Relaxed surfaces of SiAl5HfZr (Pmm2)

Miller indices refer to the conventional cell with roughly a = 3.9 Å, b = 3.9 Å, c = 8.8 Å. A slab's termination, or an adsorbate's site, needn't be the most stable one. Unless it was free, the lattice is the bulk crystal's, which may come from another functional.

A (112) slab (25 Al, 5 Hf, 5 Si and 5 Zr atoms), relaxed in r2SCAN with the first 8 atoms held:
40
Lattice="5.5156 0 0 -0.0054 10.3761 0 0 0 24.4538" pbc="T T F"
Al 1.386 1.804 12.172
Si 0.005 4.522 12.249
Al 2.763 4.511 12.242
Hf 4.141 7.045 12.205
Al 0.003 9.672 12.225
Al 2.761 9.669 12.224
Zr 4.143 1.956 12.267
Al 1.383 7.168 12.282
Al 1.389 4.914 7.315
Al 2.847 2.286 7.52
Al 5.502 2.281 7.51
Al 1.445 10.304 7.453
Zr 4.149 4.893 7.629
Al 2.74 7.411 7.618
Hf 4.191 9.933 7.597
Si 5.386 7.425 7.747
Al 4.163 3.231 9.828
Hf 1.373 8.532 9.835
Al 2.791 0.749 9.867
Al 0.01 0.757 9.87
Zr 1.405 3.432 9.884
Al 0.007 5.951 9.925
Si 2.781 5.963 9.918
Al 4.134 8.571 9.949
Al 4.14 0.403 14.524
Al 0.017 3.072 14.539
Si 2.781 3.085 14.555
Hf 1.405 5.566 14.579
Al 4.164 5.751 14.612
Al 0.002 8.207 14.585
Al 2.798 8.216 14.588
Zr 1.376 0.467 14.668
Si 5.379 1.658 16.735
Hf 4.153 4.12 16.8
Al 2.756 1.648 16.85
Al 2.852 6.654 16.935
Al 5.498 6.658 16.95
Zr 4.197 9.444 16.909
Al 1.449 8.943 16.955
Al 1.393 4.109 17.162

A (011) slab (30 Al, 6 Hf, 6 Si and 6 Zr atoms), relaxed in r2SCAN with the first 20 atoms held:
48
Lattice="7.7965 0 0 0 9.616 0 0 0 25.699" pbc="T T F"
Al 0 6.089 11.066
Al 3.898 6.089 11.066
Al 1.949 1.092 11.15
Al 5.847 1.092 11.15
Al 1.949 3.96 12.012
Al 5.847 3.96 12.012
Al 0 8.8 11.998
Al 3.898 8.8 11.998
Hf 0 2.016 12.875
Hf 3.898 2.016 12.875
Zr 1.949 6.717 12.922
Zr 5.847 6.717 12.922
Si 0 4.74 13.8
Si 3.898 4.74 13.8
Al 1.949 9.589 13.782
Al 5.847 9.589 13.782
Al 0 7.673 14.633
Al 3.898 7.673 14.633
Al 1.949 2.675 14.717
Al 5.847 2.675 14.717
Al 1.962 8.683 7.709
Al 5.835 8.683 7.709
Al 0 3.401 7.842
Al 0 7.135 8.422
Al 3.898 7.085 8.425
Al 2.219 2.31 8.462
Al 5.578 2.31 8.462
Hf 0 0.458 9.286
Zr 1.915 5.125 9.286
Zr 5.881 5.125 9.286
Hf 3.898 0.324 9.362
Si 3.898 3.233 10.241
Al 1.933 7.983 10.254
Al 5.864 7.983 10.254
Si 0 3.182 10.353
Al 3.898 0.777 15.519
Al 1.949 5.524 15.543
Al 5.847 5.524 15.543
Al 0 0.727 15.605
Hf 0 3.639 16.449
Hf 3.898 3.562 16.477
Zr 1.993 8.256 16.576
Zr 5.803 8.256 16.576
Si 3.898 6.294 17.01
Si 0 6.336 17.055
Al 1.84 1.66 17.345
Al 5.956 1.66 17.345
Al 3.898 0.381 18.122

A (101) slab (30 Al, 6 Hf, 6 Si and 6 Zr atoms), relaxed in r2SCAN with the first 20 atoms held:
48
Lattice="7.8041 0 0 0 9.6144 0 0 0 25.6903" pbc="T T F"
Al 1.951 4.322 10.979
Al 5.853 4.322 10.979
Al 0 9.319 11.063
Al 3.902 9.319 11.063
Al 1.951 1.615 11.911
Al 5.853 1.615 11.911
Si 0 6.464 11.929
Si 3.902 6.464 11.929
Zr 0 3.695 12.834
Zr 3.902 3.695 12.834
Hf 1.951 8.396 12.786
Hf 5.853 8.396 12.786
Al 0 0.823 13.692
Al 3.902 0.823 13.692
Al 1.951 5.661 13.706
Al 5.853 5.661 13.706
Al 1.951 2.741 14.543
Al 5.853 2.741 14.543
Al 0 7.738 14.627
Al 3.902 7.738 14.627
Al 0 1.961 7.59
Al 2.044 3.275 8.362
Al 5.76 3.275 8.362
Si 0 8.026 8.706
Si 3.902 8.079 8.658
Hf 1.91 0.319 9.156
Hf 5.894 0.319 9.156
Zr 0 5.238 9.217
Zr 3.902 5.303 9.242
Al 3.902 2.366 10.085
Al 0 2.42 10.181
Al 1.955 7.216 10.163
Al 5.849 7.216 10.163
Al 1.96 0.029 15.433
Al 5.844 0.029 15.433
Si 3.902 4.89 15.405
Si 0 4.96 15.532
Zr 0 2.02 16.393
Zr 3.902 2.103 16.439
Hf 1.971 6.834 16.386
Hf 5.833 6.834 16.386
Al 1.81 4.067 17.165
Al 5.994 4.067 17.165
Al 0 8.7 17.271
Al 3.902 8.725 17.268
Al 3.902 5.339 17.926
Al 1.947 0.617 18.004
Al 5.857 0.617 18.004

A (001) slab (10 Al, 2 Hf, 2 Si and 2 Zr atoms), relaxed in r2SCAN with the first 8 atoms held:
16
Lattice="3.8982 0 0 0 3.902 0 0 0 30.4269" pbc="T T F"
Al 0 0 11.86
Al 1.949 1.951 11.863
Al 0 1.951 13.959
Zr 1.949 0 14.138
Si 0 0 16.302
Al 1.949 1.951 16.289
Hf 0 1.951 18.416
Al 1.949 0 18.561
Al 1.949 1.951 7.538
Si 0 0 7.611
Hf 0 1.951 9.623
Al 1.949 0 9.74
Al 0 0 20.67
Al 1.949 1.951 20.679
Al 0 1.951 22.767
Zr 1.949 0 22.922
